Relaxed structures from a DFT study of these cases:
- trichloro(cyclopentadienyl)hafnium adsorbed on bare Cu(111)
- the reaction HfCpCl3 → Hf(C5H5)Cl2* + Cl* (HfCpCl3 = trichloro(cyclopentadienyl)hafnium) on bare Cu(111)
- the reaction HfCpCl3 → HfCl3* + C5H5* (HfCpCl3 = trichloro(cyclopentadienyl)hafnium) on bare Cu(111)

They can include metastable forms and reference structures, such as a clean host or a free molecule. Learned potentials proposed many of the starting structures, and made any amorphous part.

A slab (C5Cl3Cu64H5Hf), relaxed in r2SCAN+rVV10 with the first 32 atoms held:
78
Lattice="10.07 0 0 -5.035 8.7209 0 0 0 25" pbc="T T F"
Cu 0 1.454 6
Cu 2.518 1.454 6
Cu 5.035 1.454 6
Cu 7.552 1.454 6
Cu -1.259 3.634 6
Cu 1.259 3.634 6
Cu 3.776 3.634 6
Cu 6.294 3.634 6
Cu -2.518 5.814 6
Cu 0 5.814 6
Cu 2.518 5.814 6
Cu 5.035 5.814 6
Cu -3.776 7.994 6
Cu -1.259 7.994 6
Cu 1.259 7.994 6
Cu 3.776 7.994 6
Cu 1.259 0.727 8.056
Cu 3.776 0.727 8.056
Cu 6.294 0.727 8.056
Cu 8.811 0.727 8.056
Cu 0 2.907 8.056
Cu 2.518 2.907 8.056
Cu 5.035 2.907 8.056
Cu 7.552 2.907 8.056
Cu -1.259 5.087 8.056
Cu 1.259 5.087 8.056
Cu 3.776 5.087 8.056
Cu 6.294 5.087 8.056
Cu -2.518 7.267 8.056
Cu 0 7.267 8.056
Cu 2.518 7.267 8.056
Cu 5.035 7.267 8.056
Cu -0.004 0.006 10.088
Cu 2.51 0.017 10.103
Cu 5.026 0.009 10.108
Cu 7.547 0 10.099
Cu -1.261 2.185 10.095
Cu 1.265 2.182 10.117
Cu 3.769 2.19 10.11
Cu 6.277 2.183 10.108
Cu -0.005 4.362 10.101
Cu 2.504 4.37 10.105
Cu 5.032 4.361 10.09
Cu 7.549 4.364 10.089
Cu -1.265 6.543 10.084
Cu 1.261 6.538 10.112
Cu 3.763 6.543 10.114
Cu 6.277 6.538 10.103
Cu -0.016 1.457 12.138
Cu 7.557 1.467 12.131
Cu -1.273 3.634 12.137
Cu 1.235 3.641 12.147
Cu 3.768 3.69 12.13
Cu 6.302 3.651 12.115
Cu -2.529 5.815 12.126
Cu -0.041 5.808 12.119
Cu -3.793 7.987 12.124
Cu -1.278 7.971 12.102
Cu 1.252 8.012 12.12
Cu 3.792 8.016 12.112
Cu 2.485 1.442 12.171
Cu 5.055 1.455 12.155
Cu 2.521 5.8 12.203
Cu 5.031 5.804 12.186
Cl 3.768 1.995 14.228
Cl 1.884 6.601 14.416
Hf 3.197 4.487 14.743
H 5.88 6.258 14.688
H 6.207 3.632 15.118
C 5.332 5.658 15.403
Cl 1.221 3.544 15.641
C 5.519 4.277 15.645
C 4.316 6.119 16.272
H 3.936 7.126 16.318
C 4.621 3.886 16.666
H 4.499 2.887 17.054
C 3.875 5.025 17.055
H 3.089 5.046 17.793

A slab (C5Cl3Cu64H5Hf), relaxed in r2SCAN+rVV10 with the first 32 atoms held:
78
Lattice="10.07 0 0 -5.035 8.7209 0 0 0 25" pbc="T T F"
Cu 0 1.454 6
Cu 2.518 1.454 6
Cu 5.035 1.454 6
Cu 7.552 1.454 6
Cu -1.259 3.634 6
Cu 1.259 3.634 6
Cu 3.776 3.634 6
Cu 6.294 3.634 6
Cu -2.518 5.814 6
Cu 0 5.814 6
Cu 2.518 5.814 6
Cu 5.035 5.814 6
Cu -3.776 7.994 6
Cu -1.259 7.994 6
Cu 1.259 7.994 6
Cu 3.776 7.994 6
Cu 1.259 0.727 8.056
Cu 3.776 0.727 8.056
Cu 6.294 0.727 8.056
Cu 8.811 0.727 8.056
Cu 0 2.907 8.056
Cu 2.518 2.907 8.056
Cu 5.035 2.907 8.056
Cu 7.552 2.907 8.056
Cu -1.259 5.087 8.056
Cu 1.259 5.087 8.056
Cu 3.776 5.087 8.056
Cu 6.294 5.087 8.056
Cu -2.518 7.267 8.056
Cu 0 7.267 8.056
Cu 2.518 7.267 8.056
Cu 5.035 7.267 8.056
Cu 0.005 0.002 10.105
Cu 2.51 0.009 10.101
Cu 1.255 2.177 10.107
Cu 3.76 2.181 10.111
Cu 6.283 2.181 10.105
Cu 8.807 2.182 10.093
Cu -0.006 4.366 10.109
Cu 2.508 4.357 10.098
Cu 5.033 4.364 10.089
Cu 7.544 4.365 10.089
Cu 3.773 6.548 10.089
Cu 6.288 6.55 10.093
Cu -1.263 6.551 10.101
Cu 1.246 6.551 10.11
Cu -0.006 8.72 10.112
Cu 2.501 8.72 10.111
Cu -0.042 1.445 12.122
Cu 7.543 1.465 12.138
Cu -1.285 3.635 12.124
Cu 6.287 3.643 12.139
Cu 1.249 3.652 12.127
Cu 3.79 3.657 12.116
Cu -2.549 5.801 12.117
Cu -0.018 5.791 12.139
Cu 2.535 5.816 12.11
Cu 5.027 5.818 12.125
Cu 3.781 7.994 12.127
Cu 2.518 1.437 12.18
Cu 5.026 1.483 12.153
Cu -3.775 7.984 12.181
Cu -1.316 8.016 12.152
Cu 1.28 8.015 12.163
Cl 0.041 7.315 14.225
Cl 1.703 2.263 14.378
Hf 3.087 0.193 14.742
H 5.369 7.286 14.698
H -2.488 5.835 15.122
C -3.923 7.51 15.415
Cl 4.772 1.592 15.636
C -2.763 6.737 15.65
H 0.406 0.684 16.341
C -3.889 8.623 16.288
C -2.013 7.37 16.671
H -1.06 7.041 17.054
C -2.709 8.538 17.065
H 2.654 0.531 17.804

A slab (C5Cl3Cu64H5Hf), relaxed in r2SCAN+rVV10 with the first 32 atoms held:
78
Lattice="10.07 0 0 -5.035 8.7209 0 0 0 25" pbc="T T F"
Cu 0 1.454 6
Cu 2.518 1.454 6
Cu 5.035 1.454 6
Cu 7.552 1.454 6
Cu -1.259 3.634 6
Cu 1.259 3.634 6
Cu 3.776 3.634 6
Cu 6.294 3.634 6
Cu -2.518 5.814 6
Cu 0 5.814 6
Cu 2.518 5.814 6
Cu 5.035 5.814 6
Cu -3.776 7.994 6
Cu -1.259 7.994 6
Cu 1.259 7.994 6
Cu 3.776 7.994 6
Cu 1.259 0.727 8.056
Cu 3.776 0.727 8.056
Cu 6.294 0.727 8.056
Cu 8.811 0.727 8.056
Cu 0 2.907 8.056
Cu 2.518 2.907 8.056
Cu 5.035 2.907 8.056
Cu 7.552 2.907 8.056
Cu -1.259 5.087 8.056
Cu 1.259 5.087 8.056
Cu 3.776 5.087 8.056
Cu 6.294 5.087 8.056
Cu -2.518 7.267 8.056
Cu 0 7.267 8.056
Cu 2.518 7.267 8.056
Cu 5.035 7.267 8.056
Cu 2.511 0.005 10.092
Cu 5.028 0.006 10.095
Cu 7.543 0.006 10.096
Cu 10.06 0.005 10.092
Cu 1.25 2.184 10.098
Cu 3.77 2.183 10.096
Cu 6.286 2.183 10.098
Cu 8.801 2.184 10.097
Cu -0.009 4.364 10.101
Cu 2.51 4.364 10.101
Cu 5.025 4.369 10.11
Cu 7.546 4.369 10.11
Cu -1.27 6.543 10.107
Cu 1.251 6.548 10.095
Cu 3.77 6.543 10.107
Cu 6.285 6.539 10.117
Cu -0.01 1.459 12.134
Cu 2.507 1.459 12.133
Cu 5.024 1.458 12.14
Cu 7.543 1.458 12.14
Cu -1.264 3.63 12.133
Cu 1.248 3.634 12.138
Cu 3.761 3.629 12.132
Cu 6.284 3.628 12.128
Cu 0 5.819 12.128
Cu 2.496 5.819 12.129
Cu -3.787 8.01 12.116
Cu -1.266 8.011 12.123
Cu 1.248 8.003 12.135
Cu 3.763 8.011 12.125
Cu -2.523 5.821 12.169
Cu 5.019 5.821 12.168
H 2.5 0.311 14.842
H 9.895 0.27 14.891
Cl -1.94 5.791 15.014
Cl 4.41 5.753 15.008
C 0.474 0.116 15.743
C 1.886 0.137 15.717
Hf 6.26 6.528 16.238
C -2.681 8.574 17.025
C 5.101 8.538 17.067
H -1.646 8.495 17.321
H 4.08 8.427 17.403
C -3.807 8.39 17.862
Cl 6.269 5.154 18.124
H -3.784 8.14 18.91

A slab (C5Cl3Cu64H5Hf), relaxed in r2SCAN+rVV10 with the first 32 atoms held:
78
Lattice="10.07 0 0 -5.035 8.7209 0 0 0 25" pbc="T T F"
Cu 0 1.454 6
Cu 2.518 1.454 6
Cu 5.035 1.454 6
Cu 7.552 1.454 6
Cu -1.259 3.634 6
Cu 1.259 3.634 6
Cu 3.776 3.634 6
Cu 6.294 3.634 6
Cu -2.518 5.814 6
Cu 0 5.814 6
Cu 2.518 5.814 6
Cu 5.035 5.814 6
Cu -3.776 7.994 6
Cu -1.259 7.994 6
Cu 1.259 7.994 6
Cu 3.776 7.994 6
Cu 1.259 0.727 8.056
Cu 3.776 0.727 8.056
Cu 6.294 0.727 8.056
Cu 8.811 0.727 8.056
Cu 0 2.907 8.056
Cu 2.518 2.907 8.056
Cu 5.035 2.907 8.056
Cu 7.552 2.907 8.056
Cu -1.259 5.087 8.056
Cu 1.259 5.087 8.056
Cu 3.776 5.087 8.056
Cu 6.294 5.087 8.056
Cu -2.518 7.267 8.056
Cu 0 7.267 8.056
Cu 2.518 7.267 8.056
Cu 5.035 7.267 8.056
Cu 2.516 0.006 10.099
Cu 5.032 0.002 10.105
Cu 10.065 0.002 10.099
Cu -1.262 2.186 10.083
Cu 1.25 2.187 10.091
Cu 3.775 2.177 10.11
Cu 6.283 2.178 10.103
Cu -2.523 4.375 10.108
Cu -0.003 4.371 10.092
Cu 2.509 4.368 10.088
Cu 5.031 4.371 10.104
Cu -1.271 6.536 10.099
Cu 3.775 6.544 10.1
Cu 6.292 6.54 10.119
Cu 1.242 6.554 10.118
Cu 2.499 8.718 10.106
Cu -0.007 1.465 12.136
Cu 2.493 1.469 12.128
Cu 7.573 1.469 12.108
Cu -1.245 3.62 12.116
Cu 1.255 3.64 12.118
Cu 3.752 3.645 12.128
Cu 6.285 3.622 12.112
Cu 2.505 5.812 12.127
Cu 5.002 5.828 12.143
Cu -3.785 8.033 12.141
Cu -1.293 7.97 12.117
Cu 3.78 8.003 12.131
Cu 5.017 1.482 12.156
Cu -2.494 5.826 12.201
Cu -0.022 5.807 12.177
Cu 1.28 7.985 12.177
Cl 5.222 0.1 14.255
Cl 6.595 5.44 14.382
H 0.14 4.017 14.716
Hf -1.392 6.83 14.745
H 1.676 6.187 15.064
C -0.039 4.815 15.423
C 0.777 5.953 15.617
Cl -2.814 8.464 15.698
C -1.13 4.903 16.32
H -1.934 4.191 16.406
C 0.193 6.741 16.638
H 0.565 7.688 16.997
C -0.985 6.091 17.074
H -1.67 6.456 17.824

A slab (C5Cl3Cu64H5Hf), relaxed in r2SCAN+rVV10 with the first 32 atoms held:
78
Lattice="10.07 0 0 -5.035 8.7209 0 0 0 25" pbc="T T F"
Cu 0 1.454 6
Cu 2.518 1.454 6
Cu 5.035 1.454 6
Cu 7.552 1.454 6
Cu -1.259 3.634 6
Cu 1.259 3.634 6
Cu 3.776 3.634 6
Cu 6.294 3.634 6
Cu -2.518 5.814 6
Cu 0 5.814 6
Cu 2.518 5.814 6
Cu 5.035 5.814 6
Cu -3.776 7.994 6
Cu -1.259 7.994 6
Cu 1.259 7.994 6
Cu 3.776 7.994 6
Cu 1.259 0.727 8.056
Cu 3.776 0.727 8.056
Cu 6.294 0.727 8.056
Cu 8.811 0.727 8.056
Cu 0 2.907 8.056
Cu 2.518 2.907 8.056
Cu 5.035 2.907 8.056
Cu 7.552 2.907 8.056
Cu -1.259 5.087 8.056
Cu 1.259 5.087 8.056
Cu 3.776 5.087 8.056
Cu 6.294 5.087 8.056
Cu -2.518 7.267 8.056
Cu 0 7.267 8.056
Cu 2.518 7.267 8.056
Cu 5.035 7.267 8.056
Cu 5.027 0.004 10.088
Cu 7.546 0.004 10.089
Cu 1.252 2.178 10.09
Cu 3.771 2.191 10.109
Cu 6.286 2.182 10.101
Cu 8.804 2.192 10.11
Cu -2.518 4.366 10.104
Cu -0.015 4.369 10.107
Cu 2.519 4.369 10.106
Cu 5.022 4.367 10.105
Cu -1.272 6.541 10.103
Cu 1.251 6.541 10.11
Cu 3.778 6.541 10.105
Cu 6.286 6.542 10.097
Cu -5.034 8.718 10.1
Cu -2.532 8.719 10.1
Cu -0.002 1.45 12.13
Cu 2.503 1.451 12.131
Cu 5.026 1.452 12.139
Cu 7.543 1.452 12.138
Cu 1.252 3.616 12.099
Cu 6.285 3.619 12.131
Cu 0.006 5.842 12.138
Cu 2.494 5.841 12.133
Cu -1.266 8.028 12.114
Cu 1.249 8.018 12.128
Cu 3.765 8.028 12.112
Cu -1.264 3.61 12.159
Cu 3.764 3.61 12.157
Cu -2.564 5.84 12.155
Cu 5.063 5.838 12.162
Cu -3.785 7.992 12.194
Cl -1.27 5.123 14.279
Cl 3.82 5.172 14.294
H 1.228 0.09 14.63
Hf 6.311 5.574 14.712
C -3.771 8.019 15.367
Cl 6.298 3.369 15.576
H -1.588 7.681 15.619
H 4.149 7.62 15.774
C -2.6 7.439 15.907
C 5.185 7.407 15.988
C -2.988 6.475 16.869
C 5.667 6.455 16.919
H -2.325 5.837 17.433
H 5.064 5.8 17.529

A slab (C5Cl3Cu64H5Hf), relaxed in r2SCAN+rVV10 with the first 32 atoms held:
78
Lattice="10.07 0 0 -5.035 8.7209 0 0 0 25" pbc="T T F"
Cu 0 1.454 6
Cu 2.518 1.454 6
Cu 5.035 1.454 6
Cu 7.552 1.454 6
Cu -1.259 3.634 6
Cu 1.259 3.634 6
Cu 3.776 3.634 6
Cu 6.294 3.634 6
Cu -2.518 5.814 6
Cu 0 5.814 6
Cu 2.518 5.814 6
Cu 5.035 5.814 6
Cu -3.776 7.994 6
Cu -1.259 7.994 6
Cu 1.259 7.994 6
Cu 3.776 7.994 6
Cu 1.259 0.727 8.056
Cu 3.776 0.727 8.056
Cu 6.294 0.727 8.056
Cu 8.811 0.727 8.056
Cu 0 2.907 8.056
Cu 2.518 2.907 8.056
Cu 5.035 2.907 8.056
Cu 7.552 2.907 8.056
Cu -1.259 5.087 8.056
Cu 1.259 5.087 8.056
Cu 3.776 5.087 8.056
Cu 6.294 5.087 8.056
Cu -2.518 7.267 8.056
Cu 0 7.267 8.056
Cu 2.518 7.267 8.056
Cu 5.035 7.267 8.056
Cu 2.514 0.003 10.099
Cu 5.025 0.003 10.107
Cu 7.542 0.006 10.094
Cu 10.06 0.007 10.09
Cu 1.251 2.186 10.095
Cu 3.771 2.185 10.096
Cu 6.285 2.183 10.099
Cu 8.801 2.185 10.097
Cu -0.008 4.363 10.1
Cu 2.509 4.365 10.101
Cu 5.027 4.37 10.115
Cu 7.545 4.363 10.1
Cu -1.264 6.548 10.105
Cu 1.251 6.546 10.099
Cu 3.773 6.541 10.112
Cu 6.281 6.541 10.111
Cu -0.011 1.462 12.128
Cu 2.506 1.464 12.129
Cu 5.025 1.46 12.14
Cu 7.543 1.457 12.14
Cu -1.266 3.635 12.139
Cu 1.248 3.635 12.142
Cu 3.76 3.631 12.133
Cu 6.29 3.629 12.135
Cu -2.52 5.811 12.122
Cu -0.001 5.813 12.133
Cu 2.501 5.818 12.136
Cu -3.791 8.012 12.112
Cu 1.253 8 12.137
Cu 3.762 8.01 12.124
Cu 5.026 5.822 12.186
Cu -1.27 8.003 12.156
H 9.278 0.15 14.813
H 1.654 1.232 14.912
Cl 5.044 5.693 14.991
Cl -1.601 7.223 15.103
C 9.89 0.249 15.7
C 1.11 0.82 15.753
Hf -3.648 7.132 16.252
C 4.523 8.516 17.002
C 1.58 0.721 17.087
H 3.611 8.011 17.281
H 2.547 1.048 17.442
C 0.571 0.101 17.861
Cl -3.151 5.863 18.147
H -4.404 8.585 18.911

A slab (C5Cl3Cu64H5Hf), relaxed in r2SCAN+rVV10 with the first 32 atoms held:
78
Lattice="10.07 0 0 -5.035 8.7209 0 0 0 25" pbc="T T F"
Cu 0 1.454 6
Cu 2.518 1.454 6
Cu 5.035 1.454 6
Cu 7.552 1.454 6
Cu -1.259 3.634 6
Cu 1.259 3.634 6
Cu 3.776 3.634 6
Cu 6.294 3.634 6
Cu -2.518 5.814 6
Cu 0 5.814 6
Cu 2.518 5.814 6
Cu 5.035 5.814 6
Cu -3.776 7.994 6
Cu -1.259 7.994 6
Cu 1.259 7.994 6
Cu 3.776 7.994 6
Cu 1.259 0.727 8.056
Cu 3.776 0.727 8.056
Cu 6.294 0.727 8.056
Cu 8.811 0.727 8.056
Cu 0 2.907 8.056
Cu 2.518 2.907 8.056
Cu 5.035 2.907 8.056
Cu 7.552 2.907 8.056
Cu -1.259 5.087 8.056
Cu 1.259 5.087 8.056
Cu 3.776 5.087 8.056
Cu 6.294 5.087 8.056
Cu -2.518 7.267 8.056
Cu 0 7.267 8.056
Cu 2.518 7.267 8.056
Cu 5.035 7.267 8.056
Cu 2.511 0.01 10.098
Cu 5.028 0.006 10.091
Cu 7.548 0.021 10.115
Cu 10.062 0.001 10.091
Cu 1.258 2.189 10.094
Cu 3.77 2.175 10.058
Cu 6.293 2.189 10.116
Cu 8.8 2.189 10.114
Cu -0.014 4.355 10.13
Cu 2.505 4.374 10.072
Cu 5.054 4.366 10.118
Cu 7.543 4.355 10.124
Cu -1.264 6.545 10.087
Cu 1.261 6.54 10.097
Cu 3.772 6.526 10.129
Cu 6.274 6.539 10.114
Cu 0.024 1.443 12.111
Cu 4.99 1.45 12.115
Cu 1.28 3.627 12.146
Cu 3.754 3.61 12.059
Cu -0.018 5.84 12.118
Cu -2.515 5.854 12.106
Cu -3.778 8.017 12.125
Cu -1.271 8.007 12.13
Cu 1.235 8.007 12.109
Cu 3.776 7.997 12.115
Cu 7.546 1.409 12.184
Cu 2.511 1.468 12.153
Cu 6.235 3.64 12.205
Cu -1.221 3.664 12.178
Cu 2.492 5.813 12.178
Cu 5.021 5.82 12.238
Cl 7.642 2.885 14.043
Hf 3.627 4.254 14.518
H 2.377 1.331 14.812
H 5.062 1.43 14.827
Cl 1.78 5.749 14.805
Cl 5.381 5.865 14.798
C 2.983 2 15.407
C 4.401 2.052 15.414
C 2.505 2.965 16.322
C 4.796 3.046 16.337
H 1.469 3.189 16.522
H 5.813 3.339 16.549
C 3.625 3.62 16.892
H 3.592 4.428 17.608

A slab (C5Cl3Cu64H5Hf), relaxed in r2SCAN+rVV10 with the first 32 atoms held:
78
Lattice="10.07 0 0 -5.035 8.7209 0 0 0 25" pbc="T T F"
Cu 0 1.454 6
Cu 2.518 1.454 6
Cu 5.035 1.454 6
Cu 7.552 1.454 6
Cu -1.259 3.634 6
Cu 1.259 3.634 6
Cu 3.776 3.634 6
Cu 6.294 3.634 6
Cu -2.518 5.814 6
Cu 0 5.814 6
Cu 2.518 5.814 6
Cu 5.035 5.814 6
Cu -3.776 7.994 6
Cu -1.259 7.994 6
Cu 1.259 7.994 6
Cu 3.776 7.994 6
Cu 1.259 0.727 8.056
Cu 3.776 0.727 8.056
Cu 6.294 0.727 8.056
Cu 8.811 0.727 8.056
Cu 0 2.907 8.056
Cu 2.518 2.907 8.056
Cu 5.035 2.907 8.056
Cu 7.552 2.907 8.056
Cu -1.259 5.087 8.056
Cu 1.259 5.087 8.056
Cu 3.776 5.087 8.056
Cu 6.294 5.087 8.056
Cu -2.518 7.267 8.056
Cu 0 7.267 8.056
Cu 2.518 7.267 8.056
Cu 5.035 7.267 8.056
Cu -0.007 4.353 10.047
Cu -1.274 6.548 10.048
Cu 1.262 6.551 10.049
Cu 2.517 0.007 10.104
Cu 5.029 0.017 10.126
Cu 7.54 0.006 10.104
Cu 10.063 0.004 10.09
Cu 1.259 2.189 10.107
Cu 3.788 2.193 10.147
Cu 6.268 2.195 10.15
Cu 8.799 2.189 10.103
Cu 5.03 4.343 10.147
Cu 2.518 4.359 10.122
Cu 7.533 4.358 10.13
Cu 3.77 6.536 10.106
Cu 6.29 6.536 10.107
Cu -0.008 5.82 12.006
Cu 2.486 1.443 12.125
Cu 7.569 1.444 12.12
Cu -0.01 1.454 12.135
Cu -1.234 3.658 12.143
Cu 1.215 3.657 12.149
Cu -2.491 5.839 12.15
Cu 2.478 5.839 12.147
Cu 5.028 5.847 12.123
Cu -3.789 8.002 12.131
Cu -1.269 7.959 12.135
Cu 1.251 7.961 12.144
Cu 3.771 8.002 12.136
Cu 5.026 1.398 12.238
Cu 3.713 3.671 12.214
Cu 6.334 3.666 12.245
C 4.03 3.538 14.336
C 5.5 1.751 14.362
C 4.126 2.111 14.355
C 6.271 2.967 14.366
C 5.365 4.059 14.357
H 3.301 1.434 14.546
Hf -0.015 5.711 14.481
H 5.891 0.777 14.624
H 7.322 3.025 14.62
H 3.153 4.096 14.635
H 5.626 5.09 14.561
Cl 0.122 3.538 15.331
Cl -1.936 6.683 15.386
Cl 1.821 6.847 15.372

A slab (C5Cl3Cu64H5Hf), relaxed in r2SCAN+rVV10 with the first 32 atoms held:
78
Lattice="10.07 0 0 -5.035 8.7209 0 0 0 25" pbc="T T F"
Cu 0 1.454 6
Cu 2.518 1.454 6
Cu 5.035 1.454 6
Cu 7.552 1.454 6
Cu -1.259 3.634 6
Cu 1.259 3.634 6
Cu 3.776 3.634 6
Cu 6.294 3.634 6
Cu -2.518 5.814 6
Cu 0 5.814 6
Cu 2.518 5.814 6
Cu 5.035 5.814 6
Cu -3.776 7.994 6
Cu -1.259 7.994 6
Cu 1.259 7.994 6
Cu 3.776 7.994 6
Cu 1.259 0.727 8.056
Cu 3.776 0.727 8.056
Cu 6.294 0.727 8.056
Cu 8.811 0.727 8.056
Cu 0 2.907 8.056
Cu 2.518 2.907 8.056
Cu 5.035 2.907 8.056
Cu 7.552 2.907 8.056
Cu -1.259 5.087 8.056
Cu 1.259 5.087 8.056
Cu 3.776 5.087 8.056
Cu 6.294 5.087 8.056
Cu -2.518 7.267 8.056
Cu 0 7.267 8.056
Cu 2.518 7.267 8.056
Cu 5.035 7.267 8.056
Cu 0.002 0.001 10.099
Cu 2.513 0.003 10.091
Cu 7.537 0.001 10.113
Cu 1.259 2.18 10.103
Cu 3.765 2.19 10.103
Cu 6.289 2.186 10.1
Cu 8.805 2.184 10.089
Cu -0.002 4.365 10.11
Cu 2.511 4.354 10.109
Cu 5.02 4.359 10.114
Cu 7.545 4.365 10.088
Cu 1.244 6.55 10.107
Cu 3.775 6.547 10.09
Cu -3.782 6.554 10.1
Cu -1.266 6.553 10.104
Cu -0.005 8.719 10.104
Cu -0.032 1.447 12.113
Cu 2.511 1.414 12.149
Cu 5.041 1.47 12.127
Cu 7.55 1.464 12.136
Cu -1.283 3.631 12.13
Cu 1.222 3.639 12.139
Cu 6.293 3.644 12.14
Cu -2.548 5.804 12.114
Cu -0.022 5.795 12.133
Cu 2.529 5.832 12.096
Cu 5.031 5.83 12.131
Cu 3.78 7.999 12.131
Cu 3.79 3.655 12.171
Cu -3.779 8.004 12.185
Cu -1.305 8.022 12.158
Cu 1.276 8.011 12.167
Cl 2.519 2.933 14.283
Cl -0.011 7.329 14.279
H 5.659 7.63 14.635
Hf 3.406 0.559 14.696
C -3.731 8.04 15.369
Cl 5.321 1.666 15.547
H 0.52 1.378 15.671
H -2.312 6.365 15.718
C 1.237 0.615 15.932
C -2.636 7.366 15.957
C 2.285 0.739 16.876
C -2.031 8.241 16.891
H 2.52 1.621 17.453
H -1.151 8.031 17.481
